Relaxed point defects in Ge2SnPbK4 (I-4)

Each is one defect in a periodic cell, named by the atoms that it adds and removes. Nearby atoms may have rearranged, and its site needn't be the most stable one. Unless it was free, the lattice is the bulk crystal's, which may come from another functional.

Pb in place of one K atom (Ge16K31Pb9Sn8, charge -1), relaxed in r2SCAN+rVV10:
64
Lattice="-11.0147 0 0 0 -11.0147 0 0 0 17.9865" pbc="T T T"
K -9.818 -6.872 0.075
K -1.113 -3.929 0.142
Ge -0.796 -9.72 0.893
Sn -4.782 -4.183 1.012
Sn -6.176 -6.777 1.073
Ge -10.46 -0.914 1.081
K -8.455 -3.959 2.117
K -8.396 -9.45 2.222
K -2.544 -6.99 2.154
K -2.606 -1.481 2.267
Pb -6.207 -1.317 3.265
Pb -4.79 -9.605 3.385
Ge -10.3 -6.582 3.606
Ge -0.661 -4.37 3.62
K -1.152 -9.535 4.364
K -9.82 -1.452 4.445
K -4.033 -4.326 4.544
K -6.989 -6.674 4.596
Ge -1.098 -6.189 5.383
Ge -9.916 -4.819 5.449
Pb -6.894 -10.302 5.557
Pb -4.159 -0.733 5.557
K -4.008 -8.117 6.678
K -7.058 -2.92 6.687
K -1.519 -2.933 6.815
K -9.504 -8.075 6.873
Sn -1.261 -10.311 7.958
Ge -4.451 -4.83 8.033
Sn -9.69 -0.716 8.009
Ge -6.652 -6.19 8.093
K -1.518 -6.722 8.747
K -9.588 -4.338 8.981
K -6.723 -9.555 9.114
K -4.301 -1.473 9.106
Ge -4.82 -6.612 9.857
Ge -6.198 -4.404 9.892
Sn -0.715 -1.355 10.045
Sn -10.355 -9.757 10.173
K -2.929 -9.483 11.148
K -8.02 -7.078 11.312
K -2.921 -3.985 11.267
K -8.053 -1.468 11.288
Pb -0.621 -6.908 12.145
Pb -10.221 -4.042 12.483
Ge -6.133 -9.871 12.601
Ge -4.739 -1.06 12.597
K -4.303 -6.91 13.382
K -6.725 -3.859 13.482
K -1.383 -1.136 13.59
K -9.487 -10.133 13.795
Ge -4.218 -10.21 14.284
Pb -9.668 -6.356 14.529
Ge -6.413 -0.582 14.479
Pb -1.375 -4.931 14.641
Pb -9.846 -3.099 15.449
K -1.536 -8.465 15.625
K -6.945 -8.441 15.822
K -3.919 -2.503 15.854
Sn -6.728 -4.873 16.847
Sn -4.118 -6.254 16.97
Ge -1.074 -0.641 17.126
Ge -9.952 -10.239 17.2
K -7.431 -1.46 17.535
K -4.143 -9.903 17.824

Pb in place of one K atom (Ge16K31Pb9Sn8, charge -3), relaxed in r2SCAN+rVV10:
64
Lattice="-11.0147 0 0 0 -11.0147 0 0 0 17.9865" pbc="T T T"
K -9.84 -6.821 0.072
K -1.11 -3.909 0.072
Ge -0.842 -9.68 0.936
Sn -4.818 -4.151 0.976
Sn -6.161 -6.767 1.059
Ge -10.483 -0.872 1.116
K -8.454 -3.974 2.111
K -8.396 -9.429 2.231
K -2.538 -6.96 2.175
K -2.64 -1.474 2.229
Pb -6.218 -1.328 3.275
Pb -4.764 -9.588 3.384
Ge -10.29 -6.597 3.627
Ge -0.633 -4.382 3.626
K -1.152 -9.529 4.375
K -9.806 -1.463 4.433
K -4.028 -4.342 4.505
K -6.966 -6.65 4.594
Ge -1.082 -6.185 5.401
Ge -9.875 -4.811 5.445
Pb -6.871 -10.28 5.564
Pb -4.157 -0.746 5.558
K -3.982 -8.117 6.686
K -7.04 -2.913 6.687
K -1.501 -2.93 6.807
K -9.492 -8.084 6.887
Sn -1.234 -10.286 7.977
Ge -4.441 -4.872 8.02
Sn -9.699 -0.757 7.965
Ge -6.67 -6.189 8.092
K -1.493 -6.73 8.808
K -9.549 -4.325 8.942
K -6.746 -9.574 9.127
K -4.269 -1.504 9.13
Ge -4.832 -6.659 9.838
Ge -6.167 -4.43 9.899
Sn -0.703 -1.371 10.036
Sn -10.345 -9.75 10.208
K -2.925 -9.513 11.161
K -8.082 -7.089 11.334
K -2.861 -4.07 11.255
K -8.075 -1.462 11.303
Pb -0.61 -7.127 12.202
Pb -10.263 -4.089 12.406
Ge -6.128 -9.864 12.604
Ge -4.746 -1.065 12.608
K -4.297 -6.885 13.389
K -6.809 -3.854 13.495
K -1.348 -1.205 13.618
K -9.519 -10.108 13.831
Ge -4.208 -10.209 14.284
Pb -1.426 -4.854 14.498
Ge -6.423 -0.573 14.48
Pb -9.614 -6.249 14.552
Pb -9.897 -3.111 15.446
K -1.522 -8.41 15.657
K -6.942 -8.422 15.816
K -3.924 -2.529 15.815
Sn -6.766 -4.889 16.804
Sn -4.046 -6.239 17.007
Ge -1.081 -0.592 17.142
Ge -9.984 -10.181 17.245
K -7.503 -1.484 17.495
K -4.142 -9.87 17.826

Pb in place of one K atom (Ge16K31Pb9Sn8, charge -2, atomic moments summing to 0.4 μB), relaxed in r2SCAN+rVV10:
64
Lattice="-11.0147 0 0 0 -11.0147 0 0 0 17.9865" pbc="T T T"
K -9.838 -6.822 0.072
K -1.103 -3.901 0.083
Ge -0.832 -9.681 0.93
Sn -4.784 -4.159 0.999
Sn -6.163 -6.759 1.08
Ge -10.478 -0.871 1.106
K -8.451 -3.961 2.111
K -8.405 -9.424 2.232
K -2.535 -6.968 2.165
K -2.62 -1.471 2.243
Pb -6.208 -1.304 3.265
Pb -4.789 -9.608 3.387
Ge -10.285 -6.591 3.619
Ge -0.636 -4.378 3.614
K -1.145 -9.532 4.372
K -9.815 -1.451 4.435
K -4.015 -4.325 4.519
K -6.976 -6.664 4.602
Ge -1.074 -6.178 5.398
Ge -9.888 -4.811 5.445
Pb -6.882 -10.294 5.569
Pb -4.155 -0.739 5.568
K -3.983 -8.127 6.691
K -7.042 -2.919 6.692
K -1.508 -2.931 6.811
K -9.497 -8.086 6.888
Sn -1.245 -10.302 7.963
Ge -4.44 -4.861 8.017
Sn -9.694 -0.746 7.984
Ge -6.659 -6.198 8.089
K -1.497 -6.728 8.79
K -9.554 -4.335 8.953
K -6.731 -9.577 9.131
K -4.282 -1.504 9.13
Ge -4.823 -6.647 9.839
Ge -6.173 -4.428 9.892
Sn -0.71 -1.378 10.029
Sn -10.349 -9.769 10.184
K -2.929 -9.514 11.156
K -8.059 -7.088 11.323
K -2.879 -4.049 11.264
K -8.074 -1.468 11.304
Pb -0.605 -7.072 12.18
Pb -10.264 -4.088 12.415
Ge -6.136 -9.868 12.607
Ge -4.752 -1.068 12.606
K -4.302 -6.902 13.384
K -6.793 -3.862 13.497
K -1.372 -1.184 13.605
K -9.515 -10.125 13.826
Ge -4.217 -10.213 14.286
Pb -9.648 -6.29 14.543
Pb -1.412 -4.89 14.536
Ge -6.429 -0.577 14.48
Pb -9.886 -3.086 15.418
K -1.529 -8.428 15.648
K -6.951 -8.425 15.818
K -3.922 -2.509 15.824
Sn -6.729 -4.879 16.831
Sn -4.072 -6.245 17.003
Ge -1.079 -0.586 17.137
Ge -9.975 -10.179 17.24
K -7.493 -1.471 17.5
K -4.148 -9.881 17.818

Sn in place of one K atom (Ge16K31Pb8Sn9, charge +1), relaxed in r2SCAN+rVV10:
64
Lattice="-11.0147 0 0 0 -11.0147 0 0 0 17.9865" pbc="T T T"
K -9.85 -6.961 0.089
K -1.198 -4.021 0.139
Ge -0.653 -9.898 0.836
Ge -10.278 -1.102 0.822
Sn -4.78 -4.163 1.035
Sn -6.209 -6.728 1.078
K -2.549 -7.003 2.183
K -8.446 -3.992 2.184
K -8.435 -9.464 2.266
K -2.544 -1.492 2.284
Pb -4.815 -9.626 3.381
Pb -6.17 -1.365 3.391
Ge -10.308 -6.608 3.608
Ge -0.671 -4.395 3.609
K -1.164 -9.524 4.398
K -9.807 -1.464 4.419
K -6.984 -6.678 4.62
K -4.022 -4.337 4.581
Ge -1.087 -6.19 5.405
Ge -9.898 -4.827 5.411
Pb -6.867 -10.299 5.61
Pb -4.106 -0.684 5.615
K -3.987 -8.09 6.696
K -7.02 -2.923 6.693
K -1.521 -2.946 6.803
K -9.501 -8.09 6.878
Sn -1.297 -10.251 8.049
Ge -6.598 -6.216 8.111
Ge -4.407 -4.856 8.075
Sn -9.736 -0.707 8.065
K -1.471 -6.657 8.811
K -9.51 -4.301 8.816
K -6.759 -9.612 9.15
K -4.362 -1.518 9.098
Ge -4.804 -6.626 9.915
Ge -6.178 -4.414 9.899
Sn -0.814 -1.376 10.033
Sn -10.387 -9.816 10.315
K -3.107 -9.49 11.15
K -8.053 -7.058 11.17
K -2.934 -4.007 11.303
K -8.268 -1.543 11.297
Pb -0.674 -7.024 12.261
Pb -10.309 -4.324 12.29
Ge -5.138 -0.933 12.529
Ge -6.438 -9.695 12.716
K -6.693 -4.019 13.342
Sn -9.375 -9.814 13.51
K -4.369 -6.935 13.462
K -1.284 -0.958 13.539
Ge -4.598 -10.253 14.433
Pb -9.462 -6.439 14.462
Ge -6.749 -0.621 14.49
Pb -1.248 -5.052 14.627
K -1.47 -8.588 15.573
K -9.528 -2.543 15.595
K -3.918 -2.559 15.769
K -7.042 -8.431 15.998
Sn -6.761 -4.762 16.886
Ge -9.917 -10.357 16.958
Sn -4.186 -6.225 16.957
Ge -1.122 -0.698 17.076
K -4.013 -9.773 17.883
K -6.968 -1.206 17.891

Sn in place of one K atom (Ge16K31Pb8Sn9, charge -1), loosely relaxed in r2SCAN+rVV10:
64
Lattice="-11.0147 0 0 0 -11.0147 0 0 0 17.9865" pbc="T T T"
K -1.223 -4.061 0.196
Ge -0.705 -9.947 0.999
Sn -6.286 -6.895 0.973
Ge -10.333 -1.139 1.043
Sn -4.878 -4.303 1.068
K -2.582 -7.064 2.178
K -8.461 -4.021 2.16
K -8.446 -9.517 2.276
K -2.622 -1.554 2.307
Pb -4.822 -9.679 3.365
Pb -6.212 -1.41 3.426
Ge -10.323 -6.59 3.594
Ge -0.7 -4.391 3.63
K -1.167 -9.547 4.396
K -6.975 -6.677 4.544
K -9.83 -1.482 4.468
K -4.031 -4.332 4.602
Ge -1.122 -6.221 5.374
Ge -9.95 -4.835 5.453
Pb -6.886 -10.301 5.593
Pb -4.129 -0.7 5.642
K -3.994 -8.093 6.671
K -7.009 -2.935 6.728
K -9.463 -8.047 6.812
K -1.526 -2.953 6.871
Sn -1.34 -10.314 7.891
Sn -9.664 -0.672 8.037
Ge -6.573 -6.2 8.063
Ge -4.364 -4.841 8.063
K -1.473 -6.686 8.751
K -9.452 -4.218 8.999
K -6.639 -9.583 9.147
K -4.364 -1.48 9.236
Ge -4.764 -6.638 9.867
Ge -6.137 -4.433 9.875
Sn -10.375 -9.543 9.965
Sn -0.708 -1.226 10.039
K -2.822 -9.55 11.283
K -7.992 -7.112 11.271
K -2.902 -3.918 11.343
K -8.439 -0.987 11.703
Pb -0.913 -6.661 12.193
Pb -10.288 -3.996 12.405
Ge -5.968 -10.046 12.597
Ge -4.58 -1.217 12.687
Sn -10.433 -9.167 12.961
K -6.68 -3.959 13.251
K -4.391 -7.036 13.469
K -1.224 -1.058 13.733
Ge -4.2 -10.399 14.424
Pb -9.556 -6.301 14.384
Ge -6.402 -0.759 14.441
Pb -1.243 -4.84 14.679
K -7.44 -8.824 15.417
K -1.472 -8.556 15.661
K -9.419 -2.469 15.681
K -3.902 -2.658 15.814
Sn -6.805 -4.88 16.833
Sn -4.222 -6.297 16.947
Ge -9.979 -10.427 17.15
Ge -1.136 -0.762 17.24
K -4.093 -9.835 17.787
K -6.963 -1.252 17.887
K -9.823 -7.03 17.982

Sn in place of one K atom (Ge16K31Pb8Sn9, charge -3), loosely relaxed in r2SCAN+rVV10:
64
Lattice="-11.0147 0 0 0 -11.0147 0 0 0 17.9865" pbc="T T T"
K -9.788 -6.961 0.072
K -1.191 -4.021 0.127
Ge -0.616 -9.888 0.884
Ge -10.281 -1.093 0.86
Sn -4.778 -4.19 1.031
Sn -6.246 -6.738 1.131
K -2.625 -6.949 2.196
K -8.405 -3.869 2.226
K -8.398 -9.462 2.303
K -2.551 -1.426 2.296
Ge -10.52 -6.27 3.335
Pb -6.1 -1.285 3.301
Pb -4.81 -9.503 3.492
Ge -0.902 -4.082 3.551
K -1.033 -9.303 4.474
K -9.931 -1.224 4.476
K -4.206 -4.402 4.603
K -7.72 -7.002 5.102
Ge -10.022 -4.571 5.187
Ge -1.114 -6.004 5.296
Pb -3.963 -0.671 5.518
Pb -6.887 -10.394 5.674
K -3.92 -8.032 6.704
K -6.949 -2.89 6.662
K -1.543 -2.904 6.873
Sn -9.87 -8.839 7.187
Sn -1.339 -10.377 8.041
Ge -6.449 -6.093 8.015
Sn -9.664 -0.78 8.017
Ge -4.225 -4.741 8.183
K -9.524 -4.517 8.601
K -1.294 -6.784 8.789
K -6.82 -9.425 9.014
K -4.235 -1.402 9.12
Ge -4.773 -6.598 9.885
Ge -6.127 -4.367 9.881
Sn -10.28 -9.728 10.084
Sn -0.621 -1.577 10.249
K -8.135 -7.018 11.111
K -8.069 -1.581 11.135
K -2.874 -9.641 11.177
K -2.909 -4.031 11.289
Pb -10.395 -4.189 12.179
Pb -0.677 -7.032 12.384
Ge -6.179 -9.955 12.598
Ge -4.817 -1.155 12.659
K -4.3 -7.047 13.356
K -6.704 -4.092 13.359
K -9.557 -9.896 13.529
K -1.499 -1.195 13.65
Ge -6.677 -0.714 14.389
Ge -4.459 -10.387 14.478
Pb -1.321 -4.81 14.536
Pb -9.622 -6.282 14.557
K -9.508 -2.605 15.601
K -1.528 -8.432 15.703
K -7.039 -8.44 15.801
K -3.99 -2.611 15.808
Sn -4.273 -6.262 16.928
Sn -6.813 -4.769 16.938
Ge -9.878 -10.32 17.031
Ge -1.071 -0.667 17.077
K -6.973 -1.211 17.808
K -4.035 -9.809 17.972

Sn in place of one K atom (Ge16K31Pb8Sn9, charge -2, atomic moments summing to 0.4 μB), loosely relaxed in r2SCAN+rVV10:
64
Lattice="-11.0147 0 0 0 -11.0147 0 0 0 17.9865" pbc="T T T"
K -1.224 -4.061 0.198
Ge -0.705 -9.949 1.012
Sn -6.295 -6.893 0.969
Sn -4.882 -4.301 1.067
Ge -10.354 -1.15 1.079
K -2.592 -7.061 2.181
K -8.465 -4.019 2.165
K -8.444 -9.524 2.281
K -2.641 -1.56 2.31
Pb -4.818 -9.694 3.347
Pb -6.23 -1.395 3.398
Ge -10.336 -6.601 3.578
Ge -0.707 -4.398 3.624
K -1.165 -9.564 4.397
K -6.982 -6.679 4.547
K -9.847 -1.496 4.488
K -4.034 -4.326 4.618
Ge -1.131 -6.235 5.36
Ge -9.96 -4.853 5.446
Pb -6.882 -10.297 5.601
Pb -4.14 -0.699 5.659
K -3.98 -8.101 6.689
K -7.02 -2.93 6.742
K -9.47 -8.063 6.818
K -1.51 -2.942 6.903
Sn -1.316 -10.329 7.858
Sn -9.68 -0.685 7.986
Ge -6.571 -6.2 8.052
Ge -4.349 -4.836 8.072
K -1.435 -6.684 8.758
K -9.479 -4.208 9.004
K -6.684 -9.578 9.133
K -4.32 -1.477 9.233
Sn -10.331 -9.48 9.928
Ge -4.765 -6.64 9.859
Ge -6.139 -4.435 9.865
Sn -0.711 -1.248 10.042
K -2.773 -9.554 11.282
K -8.037 -7.099 11.262
K -2.862 -3.919 11.323
K -8.478 -0.944 11.703
Pb -0.907 -6.662 12.214
Pb -10.285 -3.985 12.42
Ge -5.954 -10.05 12.594
Ge -4.567 -1.221 12.691
Sn -10.435 -9.144 12.98
K -6.689 -3.954 13.231
K -4.37 -7.04 13.453
K -1.205 -1.05 13.715
Ge -4.19 -10.401 14.425
Pb -9.556 -6.302 14.433
Ge -6.396 -0.761 14.438
Pb -1.236 -4.805 14.69
K -7.469 -8.838 15.402
K -1.454 -8.555 15.668
K -9.427 -2.476 15.675
K -3.895 -2.66 15.808
Sn -6.814 -4.885 16.822
Sn -4.226 -6.295 16.943
Ge -9.972 -10.446 17.178
Ge -1.135 -0.764 17.251
K -4.093 -9.831 17.787
K -6.971 -1.258 17.883
K -9.824 -7.038 17.985

Ge in place of one K atom (Ge17K31Pb8Sn8, charge +1), relaxed in r2SCAN+rVV10:
64
Lattice="-11.0147 0 0 0 -11.0147 0 0 0 17.9865" pbc="T T T"
K -0.985 -3.852 0.043
K -9.74 -6.904 0.291
Ge -0.874 -9.729 0.92
Sn -4.77 -4.156 0.985
Sn -6.03 -6.803 1.127
Ge -10.427 -0.827 1.097
K -8.256 -9.525 2.226
K -2.473 -6.962 2.192
K -8.298 -3.928 2.226
K -2.526 -1.525 2.307
Pb -6.074 -1.284 3.248
Pb -4.7 -9.568 3.464
Ge -0.574 -4.376 3.591
Ge -10.22 -6.594 3.67
K -1.084 -9.515 4.387
K -3.964 -4.343 4.54
K -9.761 -1.407 4.453
K -6.911 -6.71 4.635
Ge -1.003 -6.127 5.441
Ge -9.814 -4.762 5.41
Pb -6.81 -10.32 5.595
Pb -4.059 -0.727 5.581
K -6.937 -2.893 6.614
K -3.921 -8.077 6.704
K -1.472 -2.91 6.823
K -9.449 -8.068 6.857
Sn -1.251 -10.281 8.02
Sn -9.675 -0.64 8.05
Ge -6.57 -6.201 8.115
Ge -4.414 -4.791 8.104
K -9.432 -4.228 8.718
K -1.454 -6.632 8.872
K -6.672 -9.539 9.086
K -4.316 -1.425 9.06
Ge -4.778 -6.588 9.92
Ge -6.209 -4.405 9.931
Sn -0.695 -1.272 10.142
Sn -10.31 -9.69 10.218
K -3.011 -9.502 11.117
K -8.042 -1.473 11.223
K -7.966 -7.114 11.275
K -3.11 -3.84 11.267
Pb -10.401 -4.325 12.109
Pb -0.78 -7.041 12.461
Ge -6.169 -9.855 12.565
Ge -4.78 -1.048 12.559
K -4.488 -6.908 13.419
K -6.842 -3.843 13.494
K -1.443 -1.118 13.698
K -9.508 -10.092 13.813
Ge -4.303 -10.233 14.298
Ge -6.479 -0.579 14.403
Pb -1.586 -4.836 14.51
Pb -9.725 -6.277 14.65
Ge -10.145 -3.49 14.772
K -1.677 -8.546 15.788
K -4.049 -2.408 15.938
K -6.951 -8.531 15.958
Sn -6.69 -4.975 16.846
Sn -4.048 -6.26 16.977
K -8.021 -1.753 17.042
Ge -1.055 -0.591 17.123
Ge -9.991 -10.109 17.227
K -4.263 -10.046 17.952

Ge in place of one K atom (Ge17K31Pb8Sn8, charge -1), loosely relaxed in r2SCAN+rVV10:
64
Lattice="-11.0147 0 0 0 -11.0147 0 0 0 17.9865" pbc="T T T"
K -1.088 -3.983 0.054
Ge -10.237 -1.107 0.803
Ge -0.575 -9.904 0.928
Sn -4.635 -4.156 0.923
Sn -6.037 -6.728 1.055
K -2.475 -7.081 2.11
K -8.305 -9.285 2.306
K -8.171 -4.171 2.285
K -2.492 -1.486 2.28
Pb -6.03 -1.398 3.301
Pb -4.768 -9.612 3.371
Ge -10.378 -6.438 3.387
Ge -0.837 -4.307 3.483
K -9.721 -1.49 4.087
K -4.312 -4.636 4.482
K -0.981 -9.517 4.616
Ge -10.007 -4.659 5.21
Ge -1.092 -6.15 5.264
Pb -6.834 -10.406 5.54
Pb -4.049 -0.705 5.573
K -8.678 -7.522 6.06
K -4.05 -7.947 6.523
K -1.59 -2.973 6.611
K -6.996 -2.948 6.581
Sn -9.886 -0.603 7.548
Ge -6.48 -6.068 8.014
Ge -4.277 -4.735 8.092
Sn -1.372 -10.203 8.224
K -1.344 -6.657 8.707
K -9.511 -4.461 8.692
Ge -9.805 -9.169 8.791
K -6.552 -9.449 8.975
K -4.201 -1.469 9.112
Ge -6.147 -4.286 9.818
Sn -0.584 -1.706 9.752
Ge -4.799 -6.501 9.888
Sn -0.013 -10.115 10.958
K -8.075 -1.362 11.005
K -8.116 -7.072 11.097
K -3.276 -9.223 11.223
K -2.855 -4.042 11.217
Pb -0.589 -6.824 12.233
Pb -10.259 -4.01 12.248
Ge -6.256 -9.857 12.621
Ge -4.819 -1.018 12.552
K -6.68 -3.931 13.234
K -4.383 -6.824 13.431
K -1.441 -1.109 13.386
K -9.423 -9.759 13.894
Ge -4.39 -10.257 14.357
Pb -9.539 -6.156 14.439
Ge -6.56 -0.654 14.409
Pb -1.265 -4.731 14.49
K -1.454 -8.426 15.538
K -9.395 -2.533 15.608
K -3.874 -2.517 15.712
K -6.898 -8.386 15.88
Sn -6.632 -4.801 16.809
Sn -4.049 -6.235 16.897
Ge -0.952 -0.569 16.967
Ge -9.764 -10.235 17.144
K -3.921 -9.824 17.845
K -6.915 -1.234 17.858
K -9.723 -6.891 17.984

Ge in place of one K atom (Ge17K31Pb8Sn8, charge -3), loosely relaxed in r2SCAN+rVV10:
64
Lattice="-11.0147 0 0 0 -11.0147 0 0 0 17.9865" pbc="T T T"
K -9.764 -6.953 0.068
K -1.161 -4.017 0.123
Ge -0.593 -9.882 0.901
Ge -10.261 -1.093 0.865
Sn -4.738 -4.195 0.999
Sn -6.213 -6.731 1.113
K -2.592 -6.983 2.176
K -8.348 -9.441 2.28
K -8.346 -3.921 2.269
K -2.54 -1.414 2.293
Ge -10.517 -6.248 3.331
Pb -6.095 -1.304 3.293
Pb -4.786 -9.519 3.457
Ge -0.918 -4.078 3.559
K -9.899 -1.242 4.447
K -0.956 -9.301 4.555
K -4.255 -4.466 4.588
Ge -10.057 -4.557 5.216
Ge -1.153 -5.997 5.267
K -8.051 -7.156 5.415
Pb -3.967 -0.669 5.52
Pb -6.856 -10.425 5.642
K -3.964 -8.014 6.696
K -6.916 -2.903 6.659
K -1.552 -2.896 6.889
Ge -9.949 -9.092 7.259
Sn -1.346 -10.36 8.045
Sn -9.623 -0.764 7.987
Ge -6.453 -6.054 8.053
Ge -4.214 -4.744 8.176
K -1.167 -6.819 8.678
K -9.502 -4.352 8.681
K -6.883 -9.392 8.958
K -4.219 -1.383 9.136
Ge -4.745 -6.593 9.884
Ge -6.073 -4.345 9.915
Sn -10.249 -9.668 10.02
Sn -0.605 -1.538 10.265
K -8.085 -6.995 11.141
K -8.035 -1.544 11.13
K -2.859 -9.614 11.163
K -2.846 -4.037 11.259
Pb -10.364 -4.153 12.198
Pb -0.65 -7.015 12.337
Ge -6.162 -9.939 12.59
Ge -4.802 -1.14 12.655
K -4.274 -7.029 13.336
K -6.687 -4.072 13.356
K -9.556 -9.901 13.475
K -1.497 -1.194 13.651
Ge -6.665 -0.696 14.384
Ge -4.44 -10.373 14.47
Pb -9.605 -6.283 14.536
Pb -1.307 -4.81 14.518
K -9.493 -2.596 15.589
K -1.494 -8.429 15.679
K -7.034 -8.44 15.788
K -3.971 -2.609 15.789
Sn -4.245 -6.256 16.896
Sn -6.792 -4.775 16.915
Ge -9.867 -10.32 17.031
Ge -1.057 -0.658 17.087
K -6.965 -1.22 17.805
K -4.016 -9.806 17.927

Ge in place of one K atom (Ge17K31Pb8Sn8, charge -2, atomic moments summing to 0.5 μB), loosely relaxed in r2SCAN+rVV10:
64
Lattice="-11.0147 0 0 0 -11.0147 0 0 0 17.9865" pbc="T T T"
K -1.088 -3.988 0.035
Ge -10.242 -1.117 0.816
Ge -0.574 -9.908 0.942
Sn -4.631 -4.156 0.926
Sn -6.041 -6.721 1.06
K -2.476 -7.091 2.117
K -8.306 -9.292 2.315
K -8.178 -4.166 2.287
K -2.489 -1.484 2.284
Pb -4.767 -9.622 3.347
Pb -6.033 -1.41 3.296
Ge -10.376 -6.452 3.388
Ge -0.822 -4.309 3.467
K -9.72 -1.491 4.103
K -4.305 -4.626 4.491
K -0.969 -9.523 4.672
Ge -10.002 -4.67 5.207
Ge -1.098 -6.141 5.255
Pb -6.836 -10.422 5.538
Pb -4.037 -0.702 5.552
K -8.707 -7.542 6.09
K -4.049 -7.976 6.542
K -6.995 -2.947 6.597
K -1.563 -2.945 6.615
Sn -9.817 -0.593 7.542
Ge -6.486 -6.08 8.012
Ge -4.275 -4.743 8.087
Sn -1.346 -10.205 8.249
K -1.334 -6.679 8.712
K -9.515 -4.415 8.697
Ge -9.847 -9.104 8.783
K -6.61 -9.483 8.989
K -4.207 -1.449 9.099
Sn -0.619 -1.73 9.725
Ge -6.138 -4.302 9.818
Ge -4.794 -6.522 9.871
Sn -10.999 -10.129 11.01
K -8.155 -1.329 10.993
K -8.15 -7.086 11.089
K -3.266 -9.251 11.198
K -2.851 -4.036 11.196
Pb -0.596 -6.835 12.238
Pb -10.286 -3.974 12.233
Ge -6.245 -9.853 12.644
Ge -4.818 -1.018 12.566
K -6.707 -3.914 13.211
K -4.369 -6.825 13.41
K -1.415 -1.11 13.369
K -9.405 -9.734 13.916
Ge -4.358 -10.254 14.358
Ge -6.55 -0.639 14.429
Pb -9.552 -6.171 14.455
Pb -1.254 -4.699 14.479
K -1.438 -8.428 15.506
K -9.405 -2.527 15.584
K -3.868 -2.517 15.696
K -6.895 -8.38 15.869
Sn -6.626 -4.792 16.805
Sn -4.052 -6.239 16.897
Ge -0.953 -0.572 16.979
Ge -9.765 -10.244 17.158
K -3.916 -9.822 17.828
K -6.915 -1.234 17.858
K -9.723 -6.898 17.976

One Ge vacancy (Ge31K64Pb16Sn16, charge +2), relaxed in r2SCAN+rVV10:
127
Lattice="-11.0147 -11.0147 0 11.0147 -11.0147 0 0 0 17.9865" pbc="T T T"
K 1.218 -18.002 0.143
K -1.269 -15.066 0.16
K 1.237 -6.978 0.169
K -1.203 -4.022 0.159
Ge -0.664 -20.904 0.93
Ge 0.68 -1.092 0.944
Sn -4.828 -15.238 1.081
Sn 6.215 -15.205 1.088
Ge 0.027 -11.068 1.14
Sn -6.209 -6.8 1.092
Sn 4.78 -6.797 1.063
K -2.563 -18.035 2.189
K 2.539 -3.965 2.195
K 2.7 -15.133 2.304
K 8.439 -12.514 2.312
K -8.425 -9.482 2.316
K -2.721 -12.684 2.428
K 2.72 -9.36 2.422
K -2.715 -6.864 2.364
Pb -6.222 -12.397 3.444
Pb 4.777 -12.344 3.401
Pb -4.758 -9.676 3.395
Pb 6.233 -9.614 3.43
Ge 0.698 -17.62 3.604
Ge -0.626 -15.379 3.566
Ge 0.612 -6.625 3.58
Ge -0.705 -4.378 3.632
K -1.164 -20.533 4.394
K 1.169 -1.466 4.417
K 1.176 -12.462 4.458
K -1.172 -9.548 4.479
K 4.019 -6.617 4.64
K 4.052 -17.736 4.667
K -4.036 -15.389 4.663
K -4.061 -4.25 4.684
Ge -1.091 -17.158 5.376
Ge 1.128 -15.823 5.401
Ge -1.126 -6.172 5.429
Ge 1.1 -4.848 5.388
Pb 6.874 -11.703 5.633
Pb -6.855 -10.292 5.633
Pb -4.132 -11.726 5.668
Pb 4.15 -10.273 5.655
K 3.976 -13.919 6.735
K 7.023 -8.069 6.727
K 1.511 -19.063 6.845
K -1.508 -13.958 6.848
K -7.023 -13.932 6.75
K -3.984 -8.083 6.751
K 1.515 -8.047 6.87
K -1.502 -2.939 6.87
Sn 9.725 -10.308 7.95
Sn -9.704 -11.696 7.98
Sn 1.296 -11.709 7.955
Sn -1.301 -10.301 7.963
Ge 4.403 -17.185 8.113
Ge -4.396 -15.832 8.125
Ge 4.403 -6.167 8.121
Ge -4.4 -4.815 8.116
K -1.486 -17.717 8.884
K 1.484 -15.301 8.867
K -1.487 -6.716 8.876
K 1.487 -4.299 8.9
K -4.283 -12.486 9.174
K 6.705 -12.486 9.155
K -6.704 -9.52 9.167
K 4.29 -9.521 9.163
Ge -6.176 -15.4 9.928
Ge 4.829 -15.398 9.914
Ge -4.831 -6.593 9.925
Ge 6.183 -6.603 9.929
Sn 0.685 -20.704 10.089
Sn -0.704 -12.314 10.053
Sn 0.706 -9.715 10.068
Sn -0.703 -1.272 10.098
K -8.046 -12.506 11.196
K 2.946 -12.527 11.174
K -2.937 -9.48 11.184
K 8.055 -9.495 11.187
K 2.943 -18.037 11.296
K -2.919 -15.002 11.306
K 2.936 -7.009 11.309
K -2.918 -3.966 11.298
Pb -0.694 -17.907 12.422
Pb 0.724 -15.182 12.363
Pb -0.694 -6.825 12.358
Pb 0.731 -4.106 12.436
Ge -4.804 -12.11 12.63
Ge 6.186 -12.117 12.635
Ge -6.155 -9.898 12.649
Ge 4.826 -9.909 12.623
K 4.402 -15.051 13.363
K -6.687 -15.034 13.4
K -4.383 -6.95 13.389
K 6.708 -6.98 13.404
K -1.469 -12.211 13.53
K 1.489 -9.809 13.542
K 9.554 -12.163 13.643
K -9.511 -9.847 13.654
Ge -6.582 -11.691 14.437
Ge 4.389 -11.686 14.431
Ge -4.361 -10.337 14.445
Ge 6.607 -10.33 14.43
Pb 1.416 -17.248 14.603
Pb -1.38 -4.766 14.606
Pb -1.303 -15.782 14.659
Pb 1.341 -6.233 14.66
K 1.674 -13.674 15.512
K -1.627 -8.351 15.497
K -1.514 -19.444 15.728
K -4.011 -13.619 15.798
K 4.017 -8.422 15.793
K 1.53 -2.567 15.755
K 7.039 -13.561 15.851
K -7.002 -8.469 15.866
Sn -4.239 -17.236 16.943
Sn 4.232 -15.825 16.949
Sn 4.19 -4.788 16.944
Ge -1.036 -11.715 17.007
Ge 1.052 -10.34 17.014
Sn -4.181 -6.216 16.993
Ge 9.918 -11.679 17.117
Ge -9.895 -10.331 17.118
K -6.97 -12.212 17.9
K 4.041 -12.221 17.886
K -3.969 -9.788 17.899
K 6.999 -9.794 17.89
